Relaxed surfaces of RbMnHfF7 (Cmcm)

Miller indices refer to the conventional cell with roughly a = 6.5 Å, b = 11.0 Å, c = 8.2 Å. A slab's termination, or an adsorbate's site, needn't be the most stable one. Unless it was free, the lattice is the bulk crystal's, which may come from another functional.

A (010) slab (56 F, 8 Hf, 8 Mn and 8 Rb atoms), relaxed in r2SCAN+U:
80
Lattice="10.6265 0 0 -2.3117 10.372 0 0 0 26.8355" pbc="T T F"
F 8.422 1.942 8.235
Rb -1.056 4.915 8.152
F 1.953 7.128 8.235
Rb 3.102 10.101 8.152
F -0.229 2.754 9.546
F 1.341 4.966 9.467
F 3.928 7.94 9.546
F 5.499 10.152 9.467
F 3.018 0.175 9.613
F 4.657 2.164 9.616
F 7.175 5.361 9.613
F 8.815 7.35 9.616
F 10.509 0.057 10.056
Hf 8.936 1.386 10.073
F 4.04 5.243 10.056
Hf 2.467 6.572 10.073
Mn 5.701 3.935 10.263
Mn -0.768 9.121 10.262
F 7.372 2.632 10.537
F 0.903 7.818 10.537
F -1.144 5.138 11.119
F 3.014 10.324 11.119
F 2.221 2.5 11.227
F 6.379 7.686 11.227
Hf 3.764 1.234 11.3
Mn 0.575 3.81 11.318
Hf 7.922 6.42 11.3
Mn 4.733 8.996 11.318
F 8.217 0.345 11.776
F 9.745 2.284 11.802
F 1.748 5.531 11.776
F 3.276 7.47 11.802
F 4.803 2.927 11.915
F 6.482 5.054 11.914
F -1.666 8.113 11.915
F 0.013 10.24 11.914
F 4.044 1.015 13.294
F 8.201 6.201 13.294
Rb 10.542 0.06 13.423
Rb 7.303 2.646 13.408
Rb 4.073 5.246 13.423
Rb 0.834 7.832 13.408
F 0.807 3.607 13.538
F 4.964 8.793 13.538
F 8.043 0.33 14.917
F 9.713 2.464 14.92
F 1.573 5.516 14.917
F 3.244 7.65 14.92
F 6.512 4.875 15.028
F 0.043 10.061 15.028
F 4.98 2.939 15.056
F -1.489 8.125 15.056
Mn 3.81 1.216 15.512
Hf 0.53 3.826 15.533
Mn 7.968 6.402 15.512
Hf 4.687 9.012 15.533
F -1.008 5.097 15.606
F 3.149 10.283 15.606
F 2.089 2.541 15.714
F 6.247 7.727 15.714
F 10.61 0.042 16.295
F 4.141 5.228 16.295
Mn 8.936 1.341 16.57
Mn 2.467 6.527 16.57
F 7.274 2.648 16.775
Hf 5.703 3.978 16.758
F 0.805 7.834 16.775
Hf -0.766 9.164 16.758
F -0.217 2.768 17.22
F 1.425 4.754 17.216
F 3.94 7.954 17.22
F 5.582 9.941 17.216
F 3.009 0.158 17.283
F 7.167 5.344 17.283
F 4.576 2.375 17.366
F 8.734 7.561 17.366
F 5.192 4.537 18.596
F -1.277 9.723 18.596
Rb 2.178 2.316 18.68
Rb 6.336 7.502 18.68

A (010) slab (56 F, 8 Hf, 8 Mn and 8 Rb atoms), relaxed in r2SCAN+U with the first 24 atoms held:
80
Lattice="10.6265 0 0 -2.3117 10.372 0 0 0 25.3471" pbc="T T F"
F 5.266 0.038 11.278
F 2.126 2.555 11.278
F 9.424 5.224 11.278
F 6.283 7.741 11.278
Hf 3.696 1.297 11.383
Mn 0.461 3.89 11.389
Hf 7.853 6.483 11.383
Mn 4.619 9.076 11.389
F 8.251 0.351 11.822
F 9.767 2.242 11.822
F 1.782 5.537 11.822
F 3.298 7.428 11.822
F 4.946 2.855 11.929
F 6.604 4.924 11.929
F -1.523 8.041 11.929
F 0.135 10.11 11.929
F 3.696 1.297 13.418
F 7.853 6.483 13.418
Rb 0 0 13.481
Rb 7.392 2.593 13.481
F 0.461 3.89 13.545
Rb 4.157 5.186 13.481
Rb 0.923 7.779 13.481
F 4.619 9.076 13.545
F 5.953 3.863 8.014
Rb 8.623 4.286 8.004
F -0.517 9.05 8.014
Rb 2.154 9.472 8.004
F 8.884 1.441 8.121
F 2.416 6.627 8.121
Rb 2.356 2.949 8.266
Rb 6.513 8.135 8.266
F -0.209 2.742 9.557
F 1.185 4.994 9.563
F 3.949 7.928 9.557
F 5.343 10.179 9.563
F 2.81 0.489 9.673
F 4.515 2.154 9.663
F 6.967 5.675 9.673
F 8.672 7.34 9.663
Mn 5.758 3.877 10.015
Mn -0.712 9.063 10.015
Hf 8.996 1.298 10.116
F 3.968 5.073 10.128
Hf 2.527 6.484 10.116
F 8.126 10.259 10.128
F 7.57 2.72 10.269
F 1.1 7.906 10.268
F 8.195 0.277 14.966
F 9.842 2.33 14.971
F 1.726 5.463 14.966
F 3.373 7.516 14.972
F 5.137 3.096 15.11
F -1.333 8.282 15.111
F 5.399 0.022 15.506
Mn 3.832 1.465 15.5
F 2.081 2.68 15.506
F -1.07 5.208 15.505
Mn 7.989 6.651 15.499
F 6.239 7.866 15.506
Hf 0.469 3.899 15.613
Hf 4.627 9.085 15.613
F 6.725 5.073 15.915
F 0.256 10.259 15.916
Mn 9.01 1.296 16.692
Mn 2.541 6.482 16.693
F 7.283 2.569 16.8
F 4.16 5.075 16.803
F 0.814 7.754 16.801
F 8.317 10.261 16.804
Hf 5.682 3.773 17.059
Hf -0.787 8.958 17.06
F -0.34 2.894 17.23
F 1.263 4.887 17.237
F 3.818 8.081 17.23
F 5.42 10.073 17.237
F 4.455 2.242 17.41
F 8.612 7.428 17.409
F 6.126 4.325 18.812
F -0.343 9.51 18.813

A (110) slab (56 F, 8 Hf, 8 Mn and 8 Rb atoms), relaxed in r2SCAN+U:
80
Lattice="10.4731 0 0 -2.6548 10.131 0 0 0 27.2597" pbc="T T F"
F -0.264 3.844 8.019
F 3.645 8.909 8.019
F 3.646 0.721 8.086
F 7.555 5.787 8.086
Rb 7.739 2.928 8.152
Rb 1.175 7.993 8.152
F 5.178 2.806 9.602
F -1.387 7.872 9.603
F 2.251 2.733 9.707
F 6.16 7.799 9.707
Mn 0.463 3.981 9.796
Mn 4.372 9.046 9.797
F 8.132 0.781 9.906
Hf 3.759 1.434 9.882
F 1.568 5.846 9.906
Hf 7.667 6.499 9.882
F 5.195 0.108 10.387
F 9.104 5.174 10.387
F 2.506 0.044 10.654
F 9.8 2.419 10.704
F 6.415 5.109 10.654
F 3.236 7.485 10.704
F 4.018 2.137 11.813
F 1.065 4.455 11.807
F 7.926 7.203 11.813
F 4.974 9.521 11.807
Hf 8.74 1.145 11.86
F 3.755 4.967 11.945
Hf 2.176 6.21 11.86
F 7.664 10.033 11.945
F 7.088 2.33 11.991
Mn 5.471 3.73 11.953
F 0.524 7.395 11.991
Mn -1.093 8.796 11.952
F 9.682 2.386 13.22
F 3.118 7.452 13.22
F 6.39 4.948 13.442
F -0.174 10.013 13.442
Rb 5.362 0.176 13.452
Rb -1.202 5.242 13.452
F 8.246 0.567 13.837
Rb 2.128 2.771 13.825
F 1.682 5.633 13.837
Rb 6.037 7.837 13.826
F 4.995 3.097 14.06
F -1.569 8.163 14.06
F 0.483 0.556 15.289
Mn 9.191 1.766 15.326
F 7.559 3.112 15.335
F 4.392 5.622 15.289
Mn 2.627 6.831 15.326
F 0.995 8.177 15.335
Hf 5.957 4.324 15.419
Hf -0.607 9.389 15.419
F 3.463 0.779 15.471
F -0.109 3.576 15.466
F 7.373 5.844 15.472
F 3.799 8.641 15.467
F 8.096 0.503 16.625
F 4.992 2.976 16.576
F 1.533 5.568 16.626
F -1.572 8.041 16.576
F 2.151 2.95 16.892
F 6.061 8.016 16.893
Hf 0.505 4.004 17.396
F 6.156 5.003 17.374
Hf 4.414 9.07 17.397
F -0.408 10.068 17.373
Mn 3.77 1.481 17.482
Mn 7.679 6.547 17.482
F 5.43 0.067 17.572
F -1.134 5.133 17.572
F -0.463 2.283 17.676
F 3.447 7.349 17.678
Rb 3.977 4.839 19.124
Rb -2.585 9.906 19.124
F 1.165 4.293 19.193
F 5.076 9.36 19.193
F 3.717 2.218 19.26
F 7.627 7.284 19.26

A (100) slab (112 F, 16 Hf, 16 Mn and 16 Rb atoms), relaxed in r2SCAN+U:
160
Lattice="13.7233 0 0 3.7047 13.2138 0 0 0 28.5207" pbc="T T F"
F 3.738 0.246 7.827
F 4.952 6.39 7.826
F 12.452 6.853 7.827
F 13.666 12.997 7.826
F 7.069 2.766 7.968
F 1.633 3.851 7.967
F 15.783 9.373 7.968
F 10.347 10.458 7.967
Rb 6.856 -0.001 8.7
Rb 4.355 3.308 8.686
Rb 15.57 6.606 8.7
Rb 13.069 9.915 8.686
F 12.448 1.63 8.848
F 9.981 4.984 8.849
F 7.439 8.237 8.848
F 4.972 11.591 8.849
Mn 14.193 2.966 9.263
Mn 8.235 3.648 9.263
Mn 9.184 9.573 9.263
Mn 3.225 10.255 9.263
Hf 10.902 0.473 9.384
F 1.592 1.135 9.405
F 9.715 2.092 9.412
F 12.725 4.538 9.399
F 7.097 5.474 9.391
Hf 11.524 6.146 9.384
Hf 5.892 7.08 9.383
F 10.306 7.741 9.405
F 4.705 8.698 9.412
F 7.715 11.145 9.399
F 15.811 12.081 9.39
Hf 6.514 12.753 9.384
F 4.232 0.611 10.415
F 4.469 6.011 10.414
F 12.946 7.218 10.415
F 13.183 12.618 10.415
F 6.826 2.528 10.622
F 1.913 4.044 10.62
F 15.539 9.136 10.622
F 10.627 10.651 10.62
F 11.329 0.784 11.342
F 11.103 5.829 11.343
F 6.319 7.391 11.342
F 6.094 12.435 11.343
F 13.783 2.668 11.353
F 8.625 3.975 11.352
F 8.774 9.275 11.353
F 3.616 10.581 11.352
Mn 3.951 0.409 12.613
F 8.59 1.391 12.611
F 5.611 1.732 12.632
F 2.548 2.013 12.607
Hf 7.272 2.926 12.572
Hf 1.429 3.698 12.572
F 6.146 4.605 12.599
F 3.047 4.948 12.631
F 13.843 5.239 12.602
Mn 4.749 6.216 12.613
Mn 12.665 7.015 12.613
F 3.58 7.998 12.61
F 14.325 8.339 12.632
F 11.262 8.62 12.607
Hf 15.986 9.533 12.572
Hf 10.143 10.305 12.572
F 14.86 11.212 12.599
F 11.761 11.555 12.631
F 8.834 11.846 12.602
Mn 13.464 12.823 12.613
Rb 13.719 0.013 12.721
Rb 11.207 3.31 12.706
Rb 8.71 6.62 12.72
Rb 6.197 9.917 12.706
F 13.775 2.665 13.784
F 8.641 3.97 13.784
F 8.766 9.272 13.784
F 3.632 10.576 13.784
F 11.205 0.712 13.938
F 11.218 5.915 13.938
F 6.196 7.318 13.938
F 6.209 12.522 13.938
F 6.875 2.592 14.583
F 1.853 3.996 14.583
F 15.589 9.199 14.583
F 10.567 10.603 14.583
F 4.305 0.639 14.737
F 4.43 5.94 14.737
F 13.019 7.245 14.737
F 13.144 12.548 14.737
Rb 4.361 3.29 15.8
Rb 1.864 6.6 15.814
Rb 13.075 9.898 15.8
Rb 10.578 13.207 15.814
Hf 10.809 0.378 15.948
F 1.809 1.29 15.914
F 12.469 1.572 15.889
F 9.491 1.912 15.91
Mn 14.129 2.895 15.907
Mn 8.322 3.694 15.907
F 12.951 4.672 15.919
F 10.024 4.962 15.89
F 6.925 5.305 15.921
Hf 11.642 6.212 15.949
Hf 5.799 6.985 15.948
F 10.523 7.897 15.914
F 7.46 8.178 15.889
F 4.481 8.519 15.91
Mn 9.12 9.502 15.907
Mn 3.312 10.301 15.907
F 7.942 11.278 15.919
F 5.015 11.569 15.89
F 15.639 11.912 15.921
Hf 6.633 12.819 15.949
F 4.297 0.635 17.168
F 6.752 2.519 17.178
F 1.968 4.082 17.178
F 4.446 5.936 17.168
F 13.011 7.243 17.168
F 15.466 9.126 17.178
F 10.682 10.689 17.178
F 13.16 12.543 17.169
F 11.255 0.775 17.899
F 11.158 5.866 17.9
F 6.245 7.382 17.899
F 6.149 12.473 17.9
F 13.849 2.692 18.106
F 8.602 3.899 18.106
F 8.839 9.299 18.106
F 3.593 10.506 18.106
F 8.366 1.212 19.109
F 2.765 2.169 19.116
Hf 7.179 2.83 19.137
Hf 1.547 3.764 19.137
F 5.974 4.436 19.13
F 14.07 5.372 19.122
F 3.356 7.819 19.108
F 11.479 8.776 19.116
Hf 15.893 9.437 19.137
Hf 10.261 10.371 19.137
F 14.688 11.043 19.13
F 9.06 11.979 19.122
Mn 3.887 0.337 19.258
Mn 4.836 6.262 19.258
Mn 12.601 6.944 19.258
Mn 13.55 12.869 19.258
F 5.632 1.673 19.672
F 3.09 4.926 19.672
F 14.346 8.28 19.672
F 11.804 11.533 19.671
Rb 11.224 3.304 19.821
Rb 8.716 6.603 19.835
Rb 6.215 9.911 19.821
Rb 3.707 13.209 19.835
F 11.011 0.538 20.553
F 11.438 6.06 20.554
F 6.002 7.144 20.553
F 6.428 12.667 20.554
F 14.342 3.057 20.694
F 8.119 3.52 20.694
F 9.333 9.664 20.694
F 3.11 10.127 20.694

A (130) slab (112 F, 16 Hf, 16 Mn and 16 Rb atoms), relaxed in r2SCAN+U:
160
Lattice="11.3709 0 0 0 16.5824 0 0 0 28.5729" pbc="T T F"
F 8.104 1.438 8.114
F 8.104 9.729 8.114
F 2.084 6.486 8.345
F 2.084 14.777 8.345
F 5.582 2.023 8.391
F 5.428 6.345 8.423
F 5.582 10.314 8.391
F 5.428 14.637 8.423
F 1.85 1.898 8.651
F 1.85 10.19 8.651
F 3.595 4.264 9.083
F 3.595 12.555 9.083
Rb 11.17 0.173 9.261
Rb 11.169 8.464 9.261
Mn 3.673 2.085 9.39
Hf 3.691 6.23 9.436
Mn 3.673 10.376 9.39
Hf 3.691 14.522 9.436
Hf 7.153 1.991 9.717
Rb 0.427 4.043 9.66
F 7.157 4.045 9.678
Hf 7.153 10.282 9.717
Rb 0.427 12.334 9.66
F 7.157 12.337 9.678
F 3.742 8.195 9.839
F 3.742 16.486 9.839
Mn 7.04 6.15 9.903
Mn 7.04 14.441 9.903
F 6.956 8.265 10.101
F 6.956 16.557 10.101
F 9.209 2.197 10.214
F 9.209 10.488 10.214
F 9.123 6.265 10.274
F 9.123 14.557 10.274
F 5.284 2.162 10.758
F 5.284 10.454 10.758
F 5.116 5.959 10.891
F 5.116 14.251 10.891
F 2.492 5.917 11.015
F 2.492 14.208 11.015
F 2.567 2.602 11.253
F 2.567 10.893 11.253
F 11.31 6.342 11.425
F 11.31 14.633 11.425
F 0.171 1.922 11.498
F 0.171 10.214 11.498
F 7.443 2.045 11.823
F 7.443 10.336 11.823
F 7.448 6.088 12.007
F 7.448 14.38 12.007
F 9.695 4.227 12.307
F 9.695 12.519 12.307
Mn 9.46 2.09 12.425
Hf 9.469 6.229 12.392
F 9.36 8.233 12.384
Mn 9.46 10.381 12.425
Hf 9.469 14.52 12.392
F 9.361 16.525 12.384
Rb 5.544 8.288 12.658
Rb 5.544 16.579 12.658
F 1.702 0.095 12.927
Rb 5.673 4.02 12.864
Mn 1.595 6.258 12.935
F 1.702 8.387 12.927
Rb 5.673 12.311 12.864
Mn 1.595 14.55 12.935
Hf 1.619 2.114 12.971
Hf 1.619 10.405 12.971
F 1.385 4.125 13.157
F 1.385 12.416 13.157
F 3.634 2.001 13.436
F 3.634 10.292 13.436
F 3.679 6.178 13.524
F 3.679 14.469 13.524
F 11.091 2.008 13.848
F 10.979 6.389 13.806
F 11.091 10.299 13.848
F 10.979 14.68 13.806
F 8.556 6.03 14.209
F 8.556 14.321 14.209
F 8.358 2.261 14.364
F 8.358 10.552 14.364
F 5.823 6.283 14.725
F 5.823 14.574 14.725
F 5.935 1.902 14.767
F 5.935 10.194 14.767
F 1.864 2.114 15.048
F 1.864 10.405 15.048
F 1.909 6.29 15.137
F 1.909 14.582 15.137
F 4.158 4.166 15.416
F 4.158 12.458 15.416
Mn 3.948 2.033 15.638
Hf 3.924 6.177 15.602
F 3.841 8.196 15.646
Mn 3.948 10.324 15.638
Hf 3.924 14.468 15.602
F 3.841 16.487 15.646
Rb 11.241 4.271 15.709
Rb 11.241 12.563 15.709
Rb 0 0.004 15.915
Rb 0 8.295 15.915
Mn 7.454 6.202 16.148
Mn 7.454 14.493 16.148
F 7.554 0.058 16.189
Hf 7.445 2.062 16.181
F 7.554 8.349 16.189
Hf 7.445 10.353 16.181
F 7.219 4.064 16.266
F 7.219 12.355 16.266
F 9.466 2.203 16.566
F 9.466 10.494 16.566
F 9.471 6.246 16.75
F 9.471 14.538 16.75
F 5.604 1.949 17.148
F 5.372 6.369 17.075
F 5.604 10.24 17.148
F 5.372 14.66 17.075
F 2.976 5.69 17.32
F 2.976 13.981 17.32
F 3.052 2.375 17.558
F 3.052 10.666 17.558
F 0.427 2.332 17.681
F 0.427 10.623 17.681
F 0.259 6.129 17.815
F 0.259 14.42 17.815
F 7.791 2.026 18.299
F 7.791 10.317 18.299
F 7.705 6.094 18.359
F 7.705 14.386 18.358
F 9.958 0.026 18.471
F 9.958 8.317 18.471
F 1.802 0.096 18.734
Mn 9.874 2.142 18.67
F 1.802 8.387 18.734
Mn 9.874 10.433 18.67
Rb 5.116 4.248 18.913
F 9.757 4.246 18.895
Hf 9.761 6.3 18.856
Rb 5.116 12.539 18.913
F 9.757 12.537 18.895
Hf 9.761 14.592 18.856
Hf 1.852 2.061 19.137
Hf 1.852 10.352 19.137
Mn 1.87 6.207 19.183
Mn 1.87 14.498 19.183
Rb 5.745 8.118 19.312
Rb 5.745 16.409 19.312
F 1.948 4.027 19.49
F 1.948 12.319 19.49
F 3.693 6.393 19.922
F 3.693 14.684 19.922
F 3.459 1.805 20.228
F 0.115 1.946 20.15
F 11.332 6.268 20.182
F 3.459 10.097 20.228
F 0.115 10.237 20.15
F 11.332 14.56 20.182
F 8.81 6.853 20.459
F 8.81 15.144 20.459
